Relaxed structures from a DFT study of a Si dangling bond (backed by two Si and one O) near the interface of ZrO2/SiO2 on Si(001)

They can include metastable forms and reference structures, such as a clean host or a free molecule. Learned potentials proposed many of the starting structures, and made any amorphous part.

A periodic cell (H7O260Si244Zr66, net moment 1 μB), relaxed in HSE06:
577
Lattice="10.8885 10.8885 0 -10.8885 10.8885 0 1.0815 -0.3679 38.1182" pbc="T T T"
O -2.564 8.103 0.234
O -8.031 13.604 0.173
O 2.858 13.604 0.174
O -2.564 18.991 0.235
Si -1.424 9.257 0.291
Si -6.854 14.727 0.304
Si 4.035 14.727 0.305
Si -1.424 20.145 0.291
Si 1.598 1.717 0.434
Si 2.006 7.042 0.392
Si 1.599 12.605 0.434
Si 2.007 17.93 0.392
Si -3.684 6.964 0.519
Si -6.782 9.379 0.456
Si 4.106 9.378 0.455
Si -3.684 17.852 0.519
Si -1.71 3.564 0.644
Si -3.381 12.675 0.596
Si 7.508 12.675 0.596
Si -1.71 14.452 0.645
Si 0.246 8.136 1.571
Si -8.061 10.933 1.647
Si 2.828 10.933 1.647
Si 0.246 19.025 1.571
Si 3.026 5.449 1.736
Si -2.409 10.894 1.739
Si 8.48 10.895 1.74
Si -5.217 13.658 1.682
Si 5.672 13.658 1.683
Si 3.026 16.337 1.736
Si -2.579 5.376 1.826
Si -5.253 8.181 1.773
Si 5.635 8.181 1.773
Si -2.58 16.264 1.827
Si 0.104 2.748 1.874
Si 0.104 13.637 1.875
Si -1.102 6.784 3.021
Si -9.362 9.525 3.024
Si 1.527 9.524 3.023
Si -6.618 12.258 3.004
Si 4.27 12.258 3.004
Si -1.103 17.673 3.021
Si 1.559 4.147 3.089
Si -6.55 6.789 3.149
Si 4.338 6.789 3.148
Si -3.856 9.562 3.073
Si 7.032 9.562 3.073
Si 1.559 15.036 3.09
Si -1.106 1.283 3.214
Si -3.966 4.098 3.182
Si -1.106 12.171 3.214
Si -3.967 14.986 3.182
Si -7.978 8.181 4.409
Si -2.484 8.155 4.396
Si 2.91 8.18 4.409
Si -5.261 10.907 4.409
Si 5.628 10.907 4.41
Si -7.962 13.62 4.402
Si 2.927 13.619 4.403
Si -2.485 19.044 4.396
Si -2.541 2.699 4.46
Si 0.212 5.478 4.463
Si -10.635 10.827 4.52
Si 0.253 10.826 4.519
Si -2.542 13.586 4.459
Si 0.211 16.366 4.464
Si -5.249 5.457 4.56
Si -5.25 16.345 4.56
Si -1.158 4.083 5.797
Si 4.248 4.073 5.83
Si -3.834 6.826 5.828
Si 1.565 6.835 5.805
Si -6.606 9.535 5.785
Si -1.155 9.488 5.822
Si 4.282 9.534 5.785
Si -3.91 12.243 5.806
Si 6.98 12.244 5.805
Si -9.286 12.252 5.811
Si 1.603 12.251 5.811
Si -1.16 14.97 5.796
Si 4.25 14.961 5.829
Si -3.835 17.714 5.827
Si 1.565 17.725 5.803
Si -1.155 20.378 5.821
Si -2.529 10.877 7.14
Si 8.36 10.879 7.14
Si 0.21 2.721 7.158
Si -2.498 5.441 7.19
Si 2.906 5.464 7.163
Si 0.204 8.149 7.192
Si -5.23 8.183 7.162
Si 5.657 8.182 7.162
Si -7.94 10.899 7.185
Si 2.948 10.897 7.185
Si -5.255 13.609 7.167
Si 0.208 13.607 7.156
Si 5.636 13.61 7.167
Si -2.501 16.327 7.189
Si 2.906 16.352 7.16
Si 0.204 19.039 7.191
Si -1.176 1.357 8.502
Si -3.89 4.075 8.526
Si 1.556 4.108 8.519
Si -6.598 6.802 8.514
Si 4.29 6.803 8.518
Si -9.321 9.524 8.525
Si -3.865 9.538 8.529
Si 1.567 9.521 8.526
Si 7.023 9.539 8.527
Si -1.177 12.242 8.501
Si 4.31 12.259 8.549
Si -3.895 14.963 8.526
Si 1.554 14.996 8.513
Si -1.148 6.799 8.566
Si -6.58 12.26 8.553
Si -1.149 17.686 8.561
Si 2.946 2.778 9.869
Si -5.245 5.44 9.887
Si 0.206 5.435 9.918
Si 5.64 5.438 9.893
Si -7.94 8.174 9.883
Si -2.527 8.168 9.909
Si 2.948 8.174 9.889
Si 8.361 8.167 9.903
Si -5.198 10.905 9.898
Si 0.163 10.859 9.857
Si 5.69 10.905 9.896
Si 11.053 10.866 9.858
Si -2.544 13.589 9.883
Si 8.349 13.593 9.888
Si 2.945 13.665 9.861
Si 0.205 16.323 9.912
Si 1.553 1.378 11.11
Si 1.555 12.261 11.1
Si -1.203 4.082 11.237
Si 6.983 6.809 11.248
Si -6.537 9.525 11.225
Si 4.353 9.528 11.228
Si -1.207 14.967 11.226
Si 1.581 17.703 11.244
Si 4.305 4.1 11.307
Si -3.906 6.807 11.251
Si 1.581 6.814 11.252
Si -1.188 9.529 11.296
Si 9.702 9.529 11.287
Si -3.866 12.241 11.316
Si 7.023 12.241 11.314
Si 4.306 14.989 11.292
Si -7.926 10.965 12.427
Si 2.963 10.969 12.428
Si 0.173 2.658 12.484
Si 0.169 13.537 12.464
Si -2.555 5.458 12.614
Si 2.958 5.515 12.649
Si 0.218 8.167 12.613
Si -2.556 16.345 12.604
Si 2.961 16.4 12.634
Si 0.215 19.056 12.604
Si -5.211 8.173 12.664
Si 5.68 8.174 12.664
Si -2.562 10.844 12.728
Si 8.327 10.838 12.719
Si -5.216 13.614 12.688
Si 5.664 13.614 12.678
Si 1.527 14.928 13.737
Si 1.53 4.052 13.775
Si -9.226 9.6 13.771
Si 1.665 9.602 13.772
Si -1.163 6.821 13.972
Si -6.616 12.194 13.951
Si -1.109 12.207 13.959
Si 4.271 12.201 13.955
Si 9.776 12.196 13.955
Si -1.163 17.702 13.958
Si -6.64 6.917 14.082
Si 4.252 6.92 14.085
Si -3.882 15.007 14.059
Si 6.991 15.003 14.05
Si -3.89 9.473 14.181
Si 7.004 9.473 14.18
Si 2.626 2.508 15.106
Si 0.01 5.17 15.121
Si 2.618 13.408 15.101
Si 0.038 16.065 15.094
Si 0.558 0.18 15.191
Si -2.206 2.933 15.209
Si -7.615 8.774 15.246
Si 3.279 8.779 15.246
Si 0.56 11.073 15.19
Si -2.17 13.852 15.224
Si -5.797 10.398 15.256
Si 5.097 10.403 15.253
Si -5.039 5.764 15.353
Si 5.853 5.765 15.355
Si -2.652 7.846 15.505
Si 8.243 7.843 15.502
O 1.557 1.392 15.631
O 1.558 12.285 15.628
O -1.097 4.062 15.665
O -1.055 14.97 15.694
O -3.827 6.76 15.798
O 7.065 6.761 15.799
H 0.82 16.689 16.183
O 3.038 14.214 16.447
O 3.071 3.299 16.452
O 0.322 10.256 16.593
O -2.719 13.091 16.562
O 8.145 13.069 16.556
O 0.319 21.138 16.593
O 2.503 8.669 16.718
H -5.518 10.828 16.656
H 5.376 10.831 16.654
O 2.495 19.548 16.717
O 5.131 5.407 16.769
O 5.129 16.292 16.768
O -1.981 8.101 16.991
O -1.977 18.987 16.99
Si 1.298 9.378 17.565
Si 1.293 20.259 17.566
Si 2.591 3.389 17.993
O -0.808 5.939 17.996
Si 2.58 14.284 17.996
O -4.411 14.443 17.959
O 6.472 14.437 17.957
O -0.848 16.826 18.045
O 1.076 4.007 18.095
Si -3.022 13.621 18.06
Si 7.863 13.618 18.051
O 1.067 14.897 18.125
Si 5.317 4.655 18.177
Si -1.083 7.522 18.225
Si 5.314 15.54 18.176
Si -1.097 18.415 18.239
O 0.347 8.27 18.254
O 0.342 19.151 18.257
O -1.662 3.509 18.497
O -1.663 14.39 18.532
O -8.243 12.807 18.631
O 2.646 12.808 18.622
O 3.827 4.215 18.67
Si -0.378 4.516 18.664
O -8.915 10.273 18.723
O 1.977 10.277 18.725
O 3.823 15.103 18.669
Si -0.387 15.407 18.693
O -3.406 12.414 19.037
O 7.496 12.42 19.044
O -4.954 5.571 19.356
O 5.933 5.576 19.358
Si -8.834 11.651 19.571
Si 2.057 11.657 19.57
O -1.845 7.745 19.668
O -1.86 18.664 19.676
O 0.549 1.243 19.957
O 0.554 12.138 19.961
O -4.244 10.117 20.05
O 6.641 10.123 20.052
O -0.183 4.745 20.243
Si -3.359 11.464 20.329
Si 7.53 11.467 20.334
O -0.177 15.637 20.269
O -1.773 11.15 20.538
O 9.113 11.144 20.549
Si -4.516 5.207 20.874
O -7.96 11.482 20.915
O 2.934 11.488 20.913
Si -4.517 16.1 20.876
Si -0.502 1.029 21.141
Si -0.502 11.92 21.139
O -3.067 4.566 21.153
O -3.07 15.455 21.156
Si -1.679 8.002 21.267
Si -1.689 18.9 21.277
Zr -4.91 8.826 21.369
Zr 5.975 8.83 21.369
O -5.606 15.064 21.518
O 5.283 15.061 21.517
O -4.536 6.674 21.579
O 6.353 6.679 21.581
O -0.51 8.96 21.653
O -3.826 12.127 21.718
O 7.059 12.131 21.72
O -0.514 19.85 21.667
O 3.256 5.777 21.765
O 3.258 16.665 21.766
Zr -1.164 4.48 21.875
Zr -1.172 15.368 21.888
O -0.856 2.421 21.956
O -6.751 8.25 21.972
O 4.136 8.251 21.975
O -0.858 13.31 21.959
O -1.558 6.601 22.129
O -3.03 8.58 22.066
O 7.851 8.591 22.079
O -1.57 17.494 22.13
O 2.856 3.168 22.24
O 2.856 14.057 22.242
Si 3.896 4.385 22.283
O 1.548 7.694 22.258
Si 3.897 15.273 22.284
O 1.549 18.584 22.259
O 0.161 0.292 22.426
O 0.154 11.179 22.425
Si 3.018 7.199 22.478
Si 3.019 18.088 22.477
O -5.501 10.292 22.665
O 5.381 10.296 22.665
Zr -7.75 11.935 22.831
Zr 3.139 11.936 22.831
O 0.394 4.809 23.227
Zr 0.688 9.238 23.209
O 0.392 15.701 23.235
Zr 0.692 20.127 23.215
Zr -3.308 6.647 23.399
O -8.302 9.975 23.372
O 2.582 9.976 23.37
Zr -3.312 17.541 23.406
Zr -4.308 11.767 23.616
Zr 6.579 11.766 23.618
O -6.011 12.837 23.676
O 4.877 12.839 23.678
O 1.604 1.831 23.819
O 1.602 12.719 23.817
O 3.858 4.607 23.936
O -4.419 5.037 23.941
O 3.859 15.496 23.937
O -4.421 15.927 23.943
O -2.034 4.89 24.015
O -2.036 15.782 24.021
Zr -0.455 1.558 24.053
O 3.345 7.221 24.143
O -5.002 7.632 24.141
O 5.882 7.633 24.146
Zr -0.456 12.446 24.053
O -2.476 12.905 24.099
O 8.414 12.902 24.099
O 3.348 18.11 24.143
Zr -6.45 9.219 24.234
Zr 4.435 9.22 24.235
Zr 1.852 3.844 24.252
Zr 1.852 14.732 24.253
Zr -0.467 6.041 24.823
O 0.57 7.85 24.777
Zr -0.467 16.93 24.829
O 0.572 18.738 24.781
O -2.169 7.458 24.869
O -0.249 10.638 24.85
O 10.641 10.639 24.851
O -2.168 18.349 24.874
O -4.656 10.177 24.989
O 6.232 10.176 24.99
Zr 5.032 5.949 25.104
Zr -3.378 14.529 25.144
Zr 7.513 14.527 25.142
Zr 5.035 16.838 25.102
O -7.175 11.215 25.196
O 3.713 11.214 25.195
O 0.115 3.086 25.356
O 0.115 13.974 25.357
O 1.376 5.496 25.551
O -4.312 12.592 25.627
O 6.577 12.591 25.627
O 1.377 16.384 25.556
Zr -6.353 13.095 25.825
Zr 4.537 13.096 25.826
O 2.713 3.034 25.993
O 2.714 13.921 25.993
Zr 2.137 7.325 26.136
O -7.178 8.774 26.14
O 3.707 8.774 26.14
O -5.299 14.918 26.058
O 5.592 14.918 26.056
Zr 2.141 18.213 26.137
O -4.188 6.288 26.454
O 6.7 6.287 26.455
O 3.751 6.04 26.637
O -2.283 9.779 26.631
O 8.605 9.78 26.632
O 3.754 16.928 26.636
O -1.105 6.018 26.702
O -1.106 16.906 26.707
Zr -2.583 7.596 26.882
Zr 8.304 7.597 26.886
Zr -0.365 10.435 26.916
Zr 10.524 10.435 26.917
Zr -4.077 10.667 26.869
Zr 6.811 10.667 26.869
O 1.477 0.796 27.004
O -2.895 3.763 27.041
O 1.286 9.141 27.01
Zr -7.856 10.475 27.037
Zr 3.032 10.476 27.037
O 1.476 11.684 27.004
O -2.897 14.652 27.043
O 1.287 20.029 27.011
O -0.95 1.476 27.169
O -0.951 12.364 27.169
Zr 0.942 2.739 27.26
Zr 0.942 13.628 27.26
O -6.172 11.793 27.466
O 4.717 11.792 27.465
O -4.392 8.848 27.699
O 6.497 8.848 27.7
Zr -4.382 4.925 28.02
Zr -4.383 15.814 28.022
O -0.906 7.956 28.133
O -0.906 18.844 28.136
O 1.892 6.879 28.188
O 1.897 17.77 28.19
O -0.493 3.939 28.328
O -3.621 12.041 28.306
O 7.268 12.041 28.306
O -0.494 14.827 28.33
O 2.256 3.771 28.451
Zr -1.994 13.391 28.544
Zr 8.895 13.392 28.544
O 2.256 14.659 28.451
Zr 3.361 5.48 28.638
O -5.97 14.57 28.601
O 4.92 14.569 28.599
Zr 3.363 16.368 28.638
O -2.853 6.194 28.672
O -2.855 17.084 28.675
Zr -0.922 5.89 28.877
Zr -0.924 16.777 28.88
O -5.679 6.405 28.985
O 5.208 6.406 28.985
O -8.087 9.693 29.02
O 2.801 9.692 29.02
O -0.262 10.348 29.017
O 10.628 10.348 29.017
Zr 0.837 8.531 29.128
Zr 0.838 19.419 29.128
Zr -5.28 12.779 29.352
Zr 5.608 12.778 29.351
O 0.891 1.892 29.532
Zr -5.102 8.339 29.544
Zr 5.786 8.34 29.544
O 0.891 12.78 29.531
O -3.584 14.359 29.562
O 7.305 14.359 29.561
O -5.477 10.505 29.809
O 5.411 10.505 29.809
O -7.158 12.409 30.037
O 3.731 12.409 30.037
O 0.16 6.971 30.26
O 0.162 17.858 30.26
Zr 2.345 2.974 30.36
O -1.646 12.751 30.434
O 9.243 12.751 30.433
Zr 2.345 13.862 30.36
O 2.871 5.115 30.519
O 2.873 16.002 30.519
O -3.498 8.233 30.552
O 7.39 8.234 30.552
Zr -7.273 10.371 30.678
Zr 3.614 10.371 30.677
Zr -0.001 11.383 30.751
Zr 10.888 11.383 30.751
O -1.33 4.638 30.937
O -1.33 15.527 30.938
O 0.927 9.377 31.042
O 0.927 20.265 31.043
O -6.443 8.498 31.072
O 4.445 8.499 31.073
O -5.033 13.388 31.42
O 5.856 13.389 31.419
Zr -2.963 14.143 31.571
Zr 7.926 14.143 31.57
O 1.952 0.878 31.775
O 1.952 11.766 31.775
O 1.074 3.696 31.855
O 1.073 14.584 31.855
Si -3.171 8.429 32.12
Si 7.718 8.43 32.12
O 3.532 3.41 32.222
Si -0.294 4.506 32.157
O 3.531 14.298 32.223
Si -0.294 15.395 32.157
O -3.804 4.943 32.271
Zr 0.281 7.9 32.326
O -3.804 15.831 32.271
Zr 0.281 18.789 32.326
O 2.431 7.227 32.435
O -1.706 7.881 32.378
O 2.431 18.115 32.435
O -1.706 18.769 32.377
O -3.424 9.972 32.504
O 7.465 9.972 32.505
O -1.005 10.985 32.455
O 9.883 10.985 32.455
Zr 2.532 5.198 32.64
Zr 2.533 16.086 32.641
Si -6.051 13.497 32.688
Si 4.838 13.497 32.689
O 0.357 5.839 32.779
O -3.053 12.615 32.814
O 7.835 12.615 32.813
O 0.357 16.727 32.78
O -4.356 7.603 32.947
O 6.533 7.603 32.947
O -7.684 9.857 32.875
O 3.204 9.857 32.875
Si -2.471 11.149 33.111
Si 8.418 11.149 33.111
O -6.636 12.024 33.061
O 4.253 12.024 33.061
O 4.756 5.967 33.158
Zr -6.809 7.979 33.157
Zr 4.079 7.979 33.157
Si -8.145 11.382 33.161
Si 2.744 11.383 33.161
O 4.756 16.855 33.158
O -1.083 3.611 33.289
Si -4.488 5.956 33.291
Si 6.4 5.957 33.291
O -1.083 14.499 33.29
O -5.455 14.197 34.037
O 5.434 14.197 34.037
O 0.299 8.721 34.133
O 0.299 19.609 34.133
O 1.926 0.796 34.486
O 1.926 11.685 34.486
O 2.437 5.231 34.599
O 2.438 16.12 34.599
O -3.681 5.846 34.703
O -2.614 10.97 34.733
O 8.274 10.97 34.733
O -3.681 16.735 34.703
Si -0.881 3.446 34.941
Si -0.881 14.334 34.941
O 3.421 7.634 35.008
O 3.421 18.522 35.008
O 0.638 2.887 35.3
O 0.638 13.776 35.3
O -1.622 7.462 35.449
O -1.622 18.351 35.45
O 3.497 2.526 35.53
O -1.244 4.911 35.507
O -2.073 13.396 35.457
O 3.497 13.414 35.53
O 8.815 13.397 35.457
O -1.245 15.799 35.508
Si 1.968 1.944 35.64
Si 2.448 6.472 35.633
Si -0.133 8.141 35.567
Si 1.968 12.833 35.64
Si -5.768 13.676 35.564
Si 5.12 13.676 35.565
Si 2.449 17.361 35.633
Si -0.133 19.029 35.568
Si -2.394 6.059 35.681
O -4.67 12.463 35.705
O 6.219 12.463 35.705
Si -2.394 16.947 35.681
Si -3.059 12.139 35.754
Si 7.829 12.139 35.754
O 0.945 6.995 35.926
O 0.946 17.884 35.926
O -0.084 9.213 36.815
O -5.449 14.669 36.82
O 5.439 14.669 36.821
O -0.084 20.102 36.816
O 1.887 1.237 37.096
O 2.875 5.902 37.094
O 1.887 12.126 37.097
O 2.875 16.79 37.094
O -3.025 5.999 37.175
O -3.025 16.888 37.176
O -2.729 11.681 37.258
O 8.159 11.681 37.258
H -0.152 3.621 37.432
H -5.053 9.585 37.364
H 5.835 9.584 37.364
H -0.152 14.509 37.432
O -6.785 7.882 38.097
O 4.103 7.882 38.096
